Relaxed structures from a DFT study of N on O's site in amorphous In-Ga-Zn oxide (In:Ga:Zn = 1:1:2)

They can include metastable forms and reference structures, such as a clean host or a free molecule. Learned potentials proposed many of the starting structures, and made any amorphous part.

A periodic cell (Ga18In18NO89Zn36, charge +1), relaxed in r2SCAN:
162
Lattice="12.9094 0 0 0 12.9094 0 0 0 12.9094" pbc="T T T"
O 6.111 6.067 0.13
O 7.556 8.941 0.058
O 6.408 1.413 0.225
Ga 7.661 2.719 0.173
O 4.335 3.639 0.242
Ga 9.355 8.433 0.176
O 0.381 4.81 0.518
O 2.913 10.558 0.495
Zn 4.146 11.97 0.512
In 11.084 5.562 0.634
O 2.638 7.269 0.594
Ga 12.247 8.97 0.636
Ga 3.578 8.88 0.686
O 6.026 11.676 0.753
O 0.824 12.886 0.786
O 9.325 6.743 0.877
O 3.632 0.826 1.176
Zn 7.666 5.887 1.177
O 10.52 9.395 1.261
Zn 6.434 9.853 1.359
Zn 12.073 12.109 1.477
O 10.935 3.687 1.626
In 0.904 6.7 1.594
O 9.272 12.237 1.618
O 7.701 3.867 1.663
Zn 5.335 1.499 1.899
Ga 1.984 0.802 2
In 3.225 4.034 1.983
O 0.54 8.752 2
O 4.858 8.889 1.987
O 1.608 2.598 2.12
Zn 7.386 12.311 2.089
In 12.899 3.906 2.476
O 11.995 6.158 2.549
Zn 9.42 3.872 2.712
O 1.764 5.263 2.916
In 9.624 10.426 2.928
O 7.49 10.453 2.916
Zn 6.161 4.439 2.991
O 4.481 5.487 3.009
O 7.015 6.366 2.997
O 11.878 11.036 3.037
O 6.735 0.884 3.052
O 4.6 2.861 3.084
In 5.155 7.401 3.381
O 2.061 12.802 3.57
Zn 8.558 7.109 3.743
Zn 0.118 9.408 3.736
O 12.035 1.075 3.787
O 9.478 5.407 4.131
O 9.165 2.606 4.277
O 9.476 8.657 4.279
Ga 7.517 1.749 4.409
Zn 2.965 5.613 4.43
Ga 11.501 12.291 4.371
O 12.331 4.152 4.514
O 9.755 11.87 4.485
In 11.563 6.164 4.57
Zn 6.463 10.265 4.555
Zn 2.956 11.435 4.637
Zn 0.94 0.828 4.729
O 6.579 3.427 4.742
O 1.528 10.096 4.848
O 4.906 11.447 4.841
O 5.994 8.44 4.946
In 11.193 2.55 4.988
Ga 4.642 2.948 4.951
O 3.414 7.349 5.047
Zn 8.305 4.275 5.22
O 12.772 7.899 5.179
O 3.305 4.074 5.48
Zn 1.801 8.273 5.703
O 7.259 0.564 5.787
Ga 5.471 12.902 5.799
O 12.485 12.282 5.909
O 4.514 1.507 6.001
Zn 8.704 12.198 6.026
Ga 8.973 8.98 6.051
O 7.78 10.422 6.132
O 1.056 1.92 6.19
Zn 0.843 10.912 6.503
Zn 1.914 3.529 6.617
O 10.979 6.245 6.604
In 4.771 8.108 6.576
O 2.565 11.974 6.691
O 8.208 7.461 6.804
O 10.863 2.179 6.946
O 8.784 4.273 7.057
O 2.977 9.255 7.105
O 10.489 9.297 7.09
Zn 11.549 0.38 7.332
Ga 9.302 6.053 7.273
In 12.008 7.898 7.412
Zn 1.82 0.713 7.482
Ga 3.852 10.94 7.595
O 5.361 12.215 7.569
O 9.753 12.576 7.591
O 1.053 7.346 7.847
O 5.665 6.722 7.885
Zn 6.848 10.815 7.864
O 5.329 9.652 7.987
Ga 9.823 3.141 8.077
O 3.209 5.044 8.328
O 0.262 10.255 8.253
Zn 10.244 10.696 8.303
O 1.18 3.652 8.443
Zn 5.19 1.011 8.534
O 0.085 0.674 8.581
Zn 1.342 5.636 8.746
Zn 7.361 7.327 8.688
O 3.139 0.987 8.932
Ga 4.418 6.146 9.025
In 1.804 9.034 8.956
O 8.348 10.786 9.033
O 5.248 2.853 9.122
O 8.936 6.145 9.089
Zn 12.774 2.519 9.204
O 11.039 3.985 9.212
In 3.21 3.208 9.406
O 3.241 10.859 9.448
O 9.07 2.202 9.539
O 11.682 7.027 9.466
Zn 12.881 11.832 9.454
In 8.841 12.882 9.505
O 3.433 7.766 9.612
O 6.819 0.675 9.8
O 10.942 11.696 9.814
Ga 10.514 5.717 9.915
Zn 6.962 2.633 9.99
In 4.869 9.393 10.092
Ga 2.945 12.582 10.236
O 6.769 8.238 10.258
O 4.504 5.483 10.784
O 1.301 5.803 10.776
In 7.946 9.988 10.947
O 6.059 10.861 10.855
O 1.238 12.376 10.93
Zn 12.784 7.213 11.013
O 0.868 8.93 11.115
O 12.406 2.406 11.197
O 2.347 2.803 11.246
In 10.39 2.965 11.166
Zn 11.187 10.584 11.343
In 2.993 6.832 11.514
O 9.813 9.189 11.454
O 4.141 0.147 11.556
O 7.043 3.708 11.608
O 10.392 4.991 11.618
O 8.513 12.187 11.563
In 6.332 12.723 11.713
Zn 0.97 4 11.818
Zn 0.034 0.729 11.967
O 4.457 8.453 11.99
N 0.027 9.891 11.97
Ga 5.499 4.634 12.109
Zn 6.302 7.652 12.07
Zn 3.64 1.923 12.378
O 9.276 1.883 12.592
Zn 1.34 11.182 12.57
O 11.356 12.439 12.601
O 12.162 7.258 12.84
Ga 9.581 0.015 12.885

A periodic cell (Ga18In18NO89Zn36, charge +1), relaxed in HSE06:
162
Lattice="12.9094 0 0 0 12.9094 0 0 0 12.9094" pbc="T T T"
O 6.13 6.075 0.123
O 7.553 8.939 0.059
O 6.408 1.419 0.209
Ga 7.656 2.726 0.162
O 4.326 3.662 0.247
Ga 9.347 8.432 0.173
O 0.386 4.815 0.517
O 2.914 10.564 0.505
Zn 4.145 11.982 0.506
In 11.09 5.557 0.627
O 2.619 7.292 0.574
Ga 12.234 8.957 0.641
Ga 3.575 8.888 0.685
O 6.025 11.683 0.749
O 9.335 6.732 0.839
O 0.816 12.892 0.802
O 3.625 0.838 1.173
Zn 7.673 5.896 1.18
O 10.507 9.386 1.267
Zn 6.431 9.861 1.358
Zn 12.054 12.147 1.497
O 10.947 3.7 1.632
In 0.905 6.695 1.584
O 9.273 12.241 1.614
O 7.704 3.871 1.651
Zn 5.333 1.506 1.892
Ga 1.982 0.812 2.002
In 3.23 4.033 1.991
O 0.522 8.728 2.002
O 4.86 8.871 1.979
O 1.608 2.608 2.125
Zn 7.387 12.311 2.089
In 12.907 3.922 2.467
O 12.009 6.142 2.551
Zn 9.418 3.87 2.702
O 1.777 5.268 2.899
In 9.615 10.422 2.926
O 7.491 10.455 2.914
O 6.744 0.899 3.033
Zn 6.164 4.448 2.994
O 4.486 5.5 3.005
O 7.018 6.374 3
O 11.864 11.031 3.036
O 4.606 2.876 3.084
In 5.163 7.403 3.379
O 2.064 12.817 3.569
Zn 0.117 9.399 3.734
O 12.009 1.052 3.793
Zn 8.56 7.096 3.776
O 9.484 5.401 4.139
O 9.159 2.605 4.267
O 9.46 8.668 4.286
Ga 7.509 1.75 4.399
Zn 2.981 5.614 4.423
Ga 11.489 12.268 4.378
O 12.322 4.131 4.499
O 9.749 11.848 4.488
In 11.575 6.142 4.567
Zn 6.47 10.258 4.562
Zn 2.956 11.441 4.629
Zn 0.91 0.811 4.727
O 6.582 3.428 4.738
O 1.524 10.091 4.845
O 4.912 11.45 4.835
O 5.975 8.438 4.947
In 11.177 2.541 4.962
Ga 4.646 2.954 4.95
O 3.418 7.346 5.057
Zn 8.313 4.259 5.229
O 12.771 7.871 5.185
O 3.316 4.08 5.483
Zn 1.807 8.275 5.692
O 7.26 0.555 5.763
Ga 5.472 12.898 5.797
O 12.479 12.274 5.905
O 4.536 1.51 5.986
Zn 8.705 12.195 6.03
Ga 8.988 8.976 6.062
O 7.79 10.411 6.145
O 1.083 1.9 6.184
Zn 0.852 10.916 6.502
Zn 1.91 3.516 6.597
O 10.976 6.229 6.593
In 4.765 8.111 6.576
O 2.577 11.967 6.686
O 8.224 7.45 6.803
O 10.843 2.168 6.91
O 8.791 4.264 7.064
O 2.983 9.252 7.106
O 10.497 9.273 7.114
Zn 11.545 0.382 7.329
Ga 9.306 6.041 7.276
In 12.002 7.862 7.409
Zn 1.825 0.7 7.487
Ga 3.853 10.94 7.599
O 5.362 12.213 7.562
O 9.748 12.568 7.604
O 5.649 6.738 7.89
O 1.038 7.354 7.87
Zn 6.845 10.805 7.864
O 5.32 9.652 7.991
Ga 9.832 3.123 8.069
O 0.296 10.273 8.26
Zn 10.233 10.686 8.32
O 1.201 3.647 8.437
O 3.218 5.048 8.36
Zn 5.191 1.004 8.539
O 0.082 0.67 8.576
Zn 7.359 7.309 8.691
Zn 1.355 5.637 8.763
O 3.14 0.981 8.941
In 1.809 9.038 8.943
Ga 4.416 6.164 9.039
O 8.339 10.792 9.047
O 5.24 2.851 9.114
O 8.936 6.13 9.087
Zn 12.8 2.511 9.208
O 11.036 3.971 9.202
In 3.214 3.202 9.393
O 3.251 10.863 9.45
O 9.091 2.183 9.534
O 11.67 7.005 9.465
Zn 12.886 11.831 9.462
In 8.837 12.876 9.509
O 3.425 7.786 9.619
O 6.824 0.678 9.807
O 10.95 11.688 9.821
Ga 10.509 5.694 9.913
Zn 6.951 2.637 9.987
In 4.873 9.403 10.091
Ga 2.947 12.579 10.243
O 6.767 8.248 10.252
O 4.519 5.532 10.803
O 1.309 5.825 10.784
In 7.939 9.987 10.949
O 6.062 10.86 10.866
O 1.246 12.378 10.941
Zn 12.775 7.227 11.009
O 0.824 8.955 11.122
O 12.407 2.401 11.192
O 2.369 2.828 11.235
In 10.4 2.951 11.155
Zn 11.177 10.596 11.365
In 2.994 6.853 11.511
O 9.796 9.204 11.463
O 4.147 0.148 11.555
O 7.022 3.709 11.606
O 10.41 4.965 11.612
O 8.512 12.201 11.561
In 6.335 12.723 11.712
Zn 0.986 4.019 11.811
Zn 0.027 0.722 11.976
O 4.449 8.471 11.985
N 0.018 9.883 11.984
Ga 5.494 4.651 12.118
Zn 6.29 7.665 12.067
Zn 3.648 1.934 12.375
O 9.274 1.897 12.585
Zn 1.332 11.18 12.583
O 11.344 12.462 12.614
O 12.154 7.251 12.842
Ga 9.571 0.03 12.885

A periodic cell (Ga18In18NO89Zn36, net moment 1 μB), relaxed in r2SCAN:
162
Lattice="12.9094 0 0 0 12.9094 0 0 0 12.9094" pbc="T T T"
Ga 9.547 0.094 0.045
O 6.054 6.045 0.121
O 7.448 8.921 0.08
Ga 7.641 2.74 0.188
Ga 9.226 8.396 0.224
O 6.486 1.349 0.325
O 4.321 3.588 0.255
O 2.81 10.437 0.301
O 0.363 4.838 0.502
O 2.644 7.222 0.517
Zn 3.935 11.932 0.46
In 11.11 5.602 0.585
Ga 3.583 8.824 0.625
O 9.263 6.634 0.679
O 0.82 0.216 0.797
O 5.852 11.661 0.763
Ga 12.003 8.95 0.982
O 3.613 0.812 1.201
Zn 7.614 5.873 1.171
Zn 12.438 11.814 1.255
Zn 6.362 9.872 1.375
O 10.253 9.16 1.55
O 10.919 3.741 1.62
In 0.918 6.728 1.557
O 9.103 12.237 1.611
O 7.675 3.871 1.688
Zn 5.297 1.492 1.919
Ga 1.958 0.885 2.034
In 3.222 4.087 1.971
O 4.788 8.894 1.988
O 0.497 8.698 2.125
Zn 7.231 12.339 2.065
O 1.637 2.683 2.228
In 12.879 3.944 2.475
O 11.964 6.208 2.515
Zn 9.415 3.959 2.708
O 1.749 5.322 2.912
O 7.394 10.486 2.94
Zn 6.142 4.448 2.989
O 4.478 5.513 2.986
O 7.005 6.402 2.98
In 9.523 10.518 2.978
O 11.877 11.045 2.978
O 4.609 2.901 3.069
O 6.601 0.829 3.183
In 5.138 7.425 3.385
O 2.053 12.858 3.596
O 12.073 1.182 3.82
Zn 8.487 7.177 3.812
Zn 0.087 9.478 3.807
O 9.448 5.47 4.146
O 9.143 2.648 4.249
O 9.431 8.711 4.328
Ga 11.551 12.361 4.254
Ga 7.516 1.765 4.412
Zn 2.957 5.62 4.416
O 12.289 4.216 4.502
In 11.553 6.236 4.547
O 9.789 11.986 4.472
Zn 6.45 10.265 4.609
Zn 2.961 11.5 4.647
O 6.577 3.448 4.747
Zn 0.953 0.919 4.761
O 1.573 10.117 4.836
Ga 4.647 2.952 4.933
O 4.903 11.437 4.932
In 11.155 2.617 4.987
O 3.468 7.342 5.032
O 6.049 8.413 4.953
Zn 8.284 4.312 5.221
O 12.777 7.956 5.188
O 3.34 4.099 5.466
Zn 1.849 8.28 5.641
Ga 5.524 0.022 5.803
O 7.307 0.612 5.835
O 12.495 12.291 5.842
O 4.519 1.506 5.973
Zn 8.763 12.243 6.046
Ga 8.979 9.006 6.096
O 7.814 10.473 6.144
O 1.147 1.97 6.242
Zn 0.846 10.931 6.473
O 11.025 6.3 6.6
In 4.842 8.045 6.597
Zn 2.031 3.565 6.706
O 2.575 11.968 6.704
O 8.232 7.466 6.821
O 10.84 2.155 6.928
O 8.831 4.296 7.04
O 3.066 9.245 7.024
O 10.494 9.313 7.117
Zn 11.559 0.361 7.279
Ga 9.359 6.074 7.269
In 12.077 7.963 7.407
Zn 1.861 0.71 7.494
Ga 3.912 10.934 7.536
O 5.395 12.236 7.577
O 1.116 7.262 7.733
O 9.774 12.57 7.651
O 5.766 6.595 7.834
O 5.403 9.639 7.94
Zn 6.881 10.853 7.869
Ga 9.84 3.147 8.075
O 0.292 10.124 8.172
O 3.226 4.969 8.269
Zn 10.23 10.671 8.359
O 0.095 0.596 8.546
O 1.202 3.612 8.505
Zn 5.184 0.993 8.588
Zn 1.341 5.603 8.737
Zn 7.406 7.288 8.697
In 1.929 8.922 8.822
O 3.14 0.965 8.977
Ga 4.492 6.027 8.967
O 5.248 2.849 9.132
O 9.027 6.154 9.091
O 8.348 10.801 9.074
Zn 12.807 2.439 9.195
O 11.08 3.985 9.172
O 3.638 7.683 9.427
O 3.313 10.828 9.389
Zn 12.871 11.727 9.371
O 9.07 2.22 9.541
In 3.215 3.2 9.474
O 11.751 7.113 9.478
In 8.828 12.894 9.547
O 6.804 0.676 9.857
Ga 10.634 5.733 9.88
O 10.984 11.6 9.858
Zn 6.962 2.633 10.008
In 4.916 9.366 10.036
O 6.82 8.222 10.249
Ga 2.936 12.504 10.225
O 4.423 5.406 10.748
O 1.249 5.781 10.737
O 1.444 8.709 10.885
O 6.052 10.858 10.852
O 1.225 12.151 10.876
Zn 12.852 7.404 11.025
In 7.928 9.997 10.98
O 12.424 2.34 11.154
In 10.435 2.954 11.159
O 2.303 2.775 11.279
In 2.906 6.955 11.353
Zn 11.052 10.739 11.543
O 4.098 0.124 11.563
O 6.982 3.693 11.629
O 10.534 4.982 11.567
O 9.768 9.249 11.584
O 8.511 12.217 11.596
Zn 0.941 4.036 11.777
In 6.289 12.702 11.766
O 4.465 8.424 11.92
Zn 1.354 10.415 11.947
Zn 0.11 0.668 11.964
Zn 6.277 7.608 12.035
Ga 5.421 4.623 12.099
Zn 3.557 1.884 12.416
O 9.264 1.948 12.596
O 11.304 12.593 12.602
N 12.501 10.345 12.746
O 12.175 7.399 12.847

A periodic cell (Ga18In18NO89Zn36, net moment 1 μB), relaxed in HSE06:
162
Lattice="12.9094 0 0 0 12.9094 0 0 0 12.9094" pbc="T T T"
Ga 9.545 0.099 0.047
O 6.082 6.051 0.117
O 7.445 8.92 0.081
Ga 7.643 2.743 0.178
Ga 9.219 8.398 0.221
O 6.478 1.363 0.298
O 4.31 3.616 0.257
O 2.823 10.447 0.323
O 0.364 4.856 0.499
O 2.627 7.247 0.506
Zn 3.946 11.949 0.454
In 11.118 5.607 0.586
Ga 3.583 8.831 0.633
O 9.28 6.643 0.689
O 0.81 0.206 0.809
O 5.861 11.671 0.755
Ga 11.996 8.954 0.994
O 3.604 0.829 1.191
Zn 7.629 5.878 1.176
Zn 12.4 11.839 1.279
Zn 6.356 9.877 1.373
O 10.244 9.18 1.536
O 10.937 3.757 1.627
In 0.92 6.731 1.553
O 9.103 12.239 1.61
O 7.684 3.873 1.678
Zn 5.295 1.505 1.906
Ga 1.955 0.892 2.028
In 3.228 4.085 1.982
O 4.794 8.873 1.987
O 0.484 8.685 2.129
Zn 7.232 12.34 2.067
O 1.632 2.692 2.211
In 12.89 3.963 2.465
O 11.982 6.197 2.525
Zn 9.42 3.945 2.703
O 1.762 5.326 2.895
O 7.387 10.489 2.939
Zn 6.15 4.458 2.994
O 4.482 5.521 2.988
O 7.009 6.403 2.988
In 9.502 10.511 2.973
O 11.87 11.031 2.981
O 6.619 0.86 3.15
O 4.612 2.913 3.072
In 5.147 7.422 3.39
O 2.062 12.866 3.587
O 12.041 1.152 3.829
Zn 8.505 7.154 3.826
Zn 0.09 9.456 3.814
O 9.463 5.458 4.156
O 9.143 2.644 4.251
O 9.413 8.719 4.327
Ga 11.532 12.332 4.263
Ga 7.508 1.77 4.405
Zn 2.97 5.621 4.411
O 12.289 4.193 4.492
O 9.779 11.952 4.473
In 11.571 6.209 4.554
Zn 6.45 10.259 4.614
Zn 2.96 11.496 4.636
O 6.581 3.451 4.747
Zn 0.921 0.884 4.75
O 1.571 10.108 4.84
Ga 4.651 2.961 4.934
O 4.909 11.45 4.911
In 11.151 2.604 4.972
O 3.467 7.339 5.042
O 6.022 8.414 4.958
Zn 8.297 4.297 5.235
O 12.774 7.929 5.196
O 3.34 4.1 5.47
Zn 1.85 8.277 5.648
Ga 5.517 0.02 5.801
O 7.301 0.601 5.806
O 12.482 12.274 5.841
O 4.539 1.515 5.964
Zn 8.755 12.237 6.045
Ga 8.989 8.998 6.098
O 1.155 1.936 6.225
O 7.819 10.46 6.154
Zn 0.851 10.928 6.476
O 11.024 6.29 6.597
In 4.83 8.05 6.6
Zn 2.002 3.542 6.667
O 2.585 11.957 6.697
O 8.245 7.456 6.816
O 10.837 2.16 6.91
O 3.064 9.241 7.037
O 8.837 4.293 7.054
O 10.496 9.292 7.134
Zn 11.555 0.366 7.278
Ga 9.364 6.068 7.277
In 12.068 7.939 7.412
Zn 1.863 0.692 7.491
Ga 3.908 10.931 7.548
O 5.392 12.234 7.569
O 9.764 12.573 7.654
O 5.746 6.613 7.838
O 1.1 7.265 7.75
O 5.39 9.641 7.944
Zn 6.875 10.843 7.866
Ga 9.853 3.142 8.077
O 0.308 10.127 8.176
O 3.236 4.976 8.305
Zn 10.214 10.671 8.36
O 0.099 0.584 8.538
O 1.217 3.602 8.483
Zn 5.19 0.987 8.593
Zn 1.358 5.599 8.747
Zn 7.399 7.276 8.696
In 1.922 8.918 8.822
O 3.142 0.962 8.976
Ga 4.49 6.049 8.988
O 5.245 2.846 9.128
O 9.024 6.155 9.093
O 8.337 10.812 9.083
Zn 12.848 2.419 9.214
O 11.069 3.992 9.18
In 3.22 3.191 9.446
O 3.635 7.705 9.434
O 3.323 10.838 9.395
Zn 12.876 11.721 9.379
O 9.092 2.205 9.54
O 11.736 7.106 9.488
In 8.827 12.893 9.549
O 6.812 0.68 9.86
Ga 10.622 5.73 9.893
O 10.988 11.601 9.851
Zn 6.956 2.638 10.007
In 4.913 9.377 10.038
O 6.808 8.232 10.241
Ga 2.94 12.509 10.229
O 1.265 5.802 10.741
O 4.449 5.467 10.773
O 1.446 8.716 10.877
O 6.053 10.86 10.859
O 1.235 12.155 10.879
Zn 12.853 7.414 11.025
In 7.913 9.99 10.973
O 12.411 2.316 11.146
In 10.443 2.953 11.152
O 2.325 2.804 11.257
In 2.906 6.987 11.352
Zn 11.016 10.725 11.528
O 4.108 0.133 11.556
O 6.97 3.695 11.629
O 10.532 4.972 11.576
O 9.735 9.238 11.572
O 8.518 12.228 11.591
Zn 0.982 4.07 11.782
In 6.298 12.703 11.762
O 4.458 8.446 11.921
Zn 0.085 0.647 11.977
Zn 6.262 7.621 12.034
Zn 1.373 10.425 11.963
Ga 5.423 4.641 12.108
Zn 3.569 1.902 12.404
O 9.27 1.955 12.592
O 11.296 12.569 12.63
N 12.49 10.313 12.704
O 12.167 7.409 12.854

A periodic cell (Ga18In18NO89Zn36, charge -1), relaxed in r2SCAN:
162
Lattice="12.9094 0 0 0 12.9094 0 0 0 12.9094" pbc="T T T"
Ga 9.541 0.133 0.003
O 6.04 1.517 0.094
O 7.446 8.924 0.12
Ga 7.386 2.762 0.217
O 6.001 6.12 0.215
Ga 9.214 8.327 0.224
O 2.741 10.455 0.349
O 4.292 3.708 0.355
Zn 3.932 11.913 0.435
O 0.418 4.803 0.517
In 11.111 5.535 0.516
O 9.241 6.54 0.574
O 2.628 7.234 0.552
Ga 3.538 8.848 0.664
O 5.885 11.71 0.797
O 0.582 0.318 0.872
Ga 12.014 8.938 0.894
O 3.528 0.774 1.196
Zn 7.598 5.87 1.191
Zn 6.342 9.887 1.395
Zn 12.53 11.7 1.39
O 10.907 3.665 1.55
O 9.287 12.116 1.529
In 0.894 6.69 1.562
O 10.259 9.013 1.573
O 7.577 3.882 1.716
Zn 5.216 1.385 1.949
Ga 1.88 0.87 2.016
O 4.766 8.913 2.018
Zn 7.402 12.271 2.044
In 3.181 4.066 2.054
O 0.457 8.653 2.112
O 1.611 2.655 2.358
In 12.847 3.919 2.463
O 11.932 6.113 2.492
Zn 9.385 3.866 2.631
O 6.865 0.991 2.829
O 7.438 10.482 2.947
Zn 6.117 4.426 3.008
O 1.726 5.326 2.967
O 6.984 6.418 2.993
In 9.587 10.412 2.982
O 4.579 2.825 3.105
O 4.469 5.478 3.085
O 11.867 10.952 3.088
In 5.119 7.415 3.398
O 1.985 12.76 3.546
O 12.034 1.101 3.836
Zn 8.486 7.122 3.829
Zn 0.065 9.373 3.827
O 9.427 5.403 4.104
O 9.152 2.616 4.216
Ga 7.518 1.74 4.322
Ga 11.506 12.299 4.315
O 9.426 8.649 4.363
O 12.27 4.162 4.502
Zn 2.93 5.617 4.474
In 11.515 6.173 4.526
O 9.734 11.934 4.459
Zn 6.457 10.265 4.612
Zn 2.922 11.439 4.638
Zn 0.934 0.845 4.73
O 6.575 3.396 4.75
O 1.539 10.056 4.866
O 4.885 11.448 4.859
In 11.154 2.559 4.997
Ga 4.643 2.939 4.958
O 6.018 8.425 4.964
O 3.453 7.334 5.078
Zn 8.319 4.239 5.227
O 12.751 7.865 5.196
O 3.313 4.067 5.489
O 7.248 0.511 5.657
Zn 1.815 8.231 5.711
Ga 5.458 12.902 5.82
O 12.448 12.233 5.895
O 4.485 1.491 5.99
Ga 8.958 8.941 6.127
Zn 8.735 12.205 6.053
O 1.054 1.892 6.219
O 7.801 10.421 6.171
Zn 0.825 10.894 6.497
Zn 1.964 3.479 6.636
O 10.965 6.231 6.571
In 4.83 8.052 6.624
O 2.558 11.964 6.692
O 10.703 2.048 6.889
O 8.228 7.409 6.876
O 8.788 4.212 7.069
O 3.039 9.244 7.053
O 10.49 9.244 7.128
Zn 11.523 0.328 7.313
Ga 9.329 5.982 7.31
In 12.028 7.846 7.42
Zn 1.785 0.682 7.529
Ga 3.87 10.93 7.569
O 5.384 12.22 7.582
O 1.101 7.266 7.737
O 9.738 12.504 7.665
O 5.766 6.625 7.875
Zn 6.876 10.834 7.901
O 5.375 9.652 7.957
Ga 9.833 3.073 8.123
O 0.278 10.169 8.223
O 3.267 4.994 8.308
O 1.252 3.589 8.442
Zn 10.191 10.608 8.354
O 0.029 0.642 8.595
Zn 5.197 0.961 8.623
Zn 1.39 5.586 8.729
Zn 7.428 7.233 8.769
In 1.883 8.943 8.857
O 3.122 0.928 8.966
O 11.19 3.969 8.975
Ga 4.492 6.078 9.018
O 5.273 2.814 9.119
O 9.027 6.049 9.134
O 8.33 10.773 9.108
Zn 12.733 2.556 9.168
In 3.235 3.175 9.427
O 3.603 7.723 9.444
O 3.273 10.828 9.405
Zn 12.821 11.764 9.425
O 11.718 6.991 9.475
O 9.178 2.169 9.649
In 8.908 12.866 9.627
O 6.849 0.679 9.861
Ga 10.655 5.543 9.881
O 10.934 11.507 9.871
Zn 6.951 2.633 10.088
In 4.885 9.369 10.051
O 6.787 8.203 10.28
Ga 2.884 12.501 10.25
O 1.27 5.765 10.725
O 4.434 5.531 10.803
O 1.389 8.691 10.908
O 6.029 10.84 10.87
O 1.182 12.165 10.922
Zn 12.833 7.335 10.996
In 7.905 9.976 11.013
O 12.653 2.538 11.15
O 2.519 2.821 11.308
In 2.869 6.993 11.381
In 10.541 2.637 11.46
O 10.575 4.746 11.543
Zn 11.035 10.59 11.508
O 4.083 0.057 11.559
O 6.896 3.792 11.638
O 9.73 9.137 11.554
O 8.454 12.152 11.645
In 6.271 12.695 11.747
Zn 1.017 3.997 11.761
Zn 0.106 0.733 11.938
O 11.033 0.565 11.958
O 4.427 8.477 11.955
Zn 1.212 10.385 12.031
Zn 6.231 7.639 12.075
Ga 5.358 4.719 12.163
Zn 3.81 1.919 12.421
O 8.966 1.943 12.763
O 12.157 7.337 12.818
N 12.354 10.477 12.831

A periodic cell (Ga18In18NO89Zn36, charge -1), relaxed in HSE06:
162
Lattice="12.9094 0 0 0 12.9094 0 0 0 12.9094" pbc="T T T"
Ga 9.524 0.149 0.008
O 6.051 1.525 0.077
O 7.447 8.928 0.112
Ga 7.39 2.775 0.212
O 6.012 6.144 0.223
Ga 9.21 8.329 0.212
O 4.285 3.723 0.377
O 2.75 10.46 0.362
Zn 3.939 11.926 0.43
O 0.409 4.814 0.517
In 11.111 5.529 0.512
O 2.607 7.256 0.536
O 9.249 6.543 0.563
Ga 3.537 8.852 0.666
O 5.89 11.712 0.779
O 0.599 0.307 0.889
Ga 12.006 8.93 0.897
O 3.529 0.788 1.193
Zn 7.604 5.886 1.197
Zn 6.338 9.888 1.39
Zn 12.531 11.691 1.388
O 9.273 12.117 1.521
O 10.915 3.681 1.565
In 0.893 6.684 1.557
O 10.247 9.019 1.563
O 7.577 3.892 1.709
Zn 5.217 1.409 1.938
Ga 1.888 0.877 2.026
O 4.769 8.892 2.014
Zn 7.392 12.27 2.043
In 3.187 4.059 2.077
O 0.444 8.63 2.112
O 1.607 2.664 2.338
In 12.854 3.932 2.452
O 11.942 6.102 2.499
Zn 9.382 3.868 2.632
O 6.86 0.997 2.82
O 7.433 10.479 2.942
Zn 6.127 4.438 3.023
O 1.74 5.329 2.956
O 6.988 6.42 3.005
In 9.571 10.402 2.972
O 4.577 2.829 3.124
O 4.475 5.486 3.087
O 11.861 10.931 3.085
In 5.126 7.413 3.401
O 2.007 12.77 3.548
O 12.013 1.071 3.828
Zn 0.065 9.349 3.829
Zn 8.495 7.098 3.862
O 9.434 5.386 4.123
O 9.148 2.606 4.209
Ga 7.512 1.736 4.312
Ga 11.494 12.27 4.306
O 9.406 8.655 4.367
O 12.268 4.138 4.486
Zn 2.946 5.616 4.473
In 11.529 6.144 4.528
O 9.732 11.902 4.451
Zn 6.465 10.249 4.616
Zn 2.924 11.427 4.631
Zn 0.898 0.799 4.733
O 6.582 3.393 4.75
O 4.893 11.447 4.844
O 1.535 10.04 4.869
In 11.147 2.54 4.957
Ga 4.654 2.942 4.974
O 5.994 8.419 4.971
O 3.45 7.329 5.094
O 12.742 7.836 5.199
Zn 8.333 4.209 5.253
O 3.329 4.071 5.501
O 7.253 0.494 5.63
Zn 1.812 8.224 5.724
Ga 5.466 12.888 5.808
O 12.454 12.228 5.874
O 4.536 1.497 6.01
Zn 8.736 12.19 6.044
Ga 8.97 8.927 6.137
O 1.09 1.866 6.2
O 7.808 10.402 6.184
Zn 0.835 10.895 6.496
Zn 1.946 3.469 6.604
O 10.957 6.215 6.563
In 4.818 8.053 6.629
O 2.574 11.955 6.684
O 10.728 2.051 6.849
O 8.242 7.388 6.875
O 8.804 4.187 7.092
O 3.04 9.241 7.065
O 10.49 9.221 7.157
Zn 11.525 0.327 7.298
Ga 9.332 5.96 7.323
In 12.01 7.811 7.421
Zn 1.786 0.667 7.527
Ga 3.87 10.926 7.576
O 5.387 12.214 7.57
O 1.081 7.285 7.748
O 9.742 12.495 7.654
O 5.745 6.641 7.888
Zn 6.874 10.823 7.902
O 5.367 9.651 7.959
Ga 9.884 3.05 8.116
O 0.306 10.201 8.232
O 3.257 5.015 8.346
O 1.258 3.592 8.42
Zn 10.186 10.612 8.363
O 0.028 0.643 8.581
Zn 5.174 0.975 8.568
Zn 1.387 5.597 8.739
Zn 7.425 7.218 8.773
O 11.214 3.995 8.946
In 1.874 8.953 8.856
O 3.113 0.925 8.97
Ga 4.48 6.101 9.04
O 5.212 2.829 9.064
O 9.026 6.04 9.14
O 8.325 10.801 9.118
Zn 12.742 2.556 9.165
In 3.197 3.177 9.408
O 3.285 10.836 9.409
Zn 12.826 11.778 9.434
O 11.705 6.983 9.479
O 3.595 7.747 9.453
O 9.35 2.087 9.639
In 8.914 12.879 9.62
O 6.851 0.732 9.858
Ga 10.653 5.53 9.886
O 10.942 11.512 9.877
Zn 6.778 2.653 10.142
In 4.887 9.38 10.051
O 6.787 8.222 10.271
Ga 2.891 12.502 10.253
O 1.272 5.782 10.731
O 4.446 5.589 10.832
O 1.38 8.698 10.897
O 6.034 10.852 10.86
O 1.195 12.172 10.929
Zn 12.825 7.34 10.997
In 7.9 9.988 11.008
O 12.662 2.53 11.146
O 2.541 2.859 11.302
In 2.856 7.023 11.376
In 10.559 2.613 11.451
O 10.586 4.72 11.542
Zn 11.031 10.591 11.513
O 4.09 0.066 11.554
O 9.712 9.152 11.551
O 8.449 12.178 11.633
O 6.858 3.813 11.652
In 6.275 12.702 11.732
Zn 1.013 4.008 11.758
O 11.043 0.569 12.015
Zn 0.11 0.729 11.963
O 4.419 8.498 11.952
Zn 1.218 10.387 12.041
Zn 6.219 7.659 12.068
Ga 5.332 4.755 12.198
Zn 3.802 1.93 12.423
O 8.966 1.961 12.754
O 12.139 7.332 12.819
N 12.355 10.463 12.834
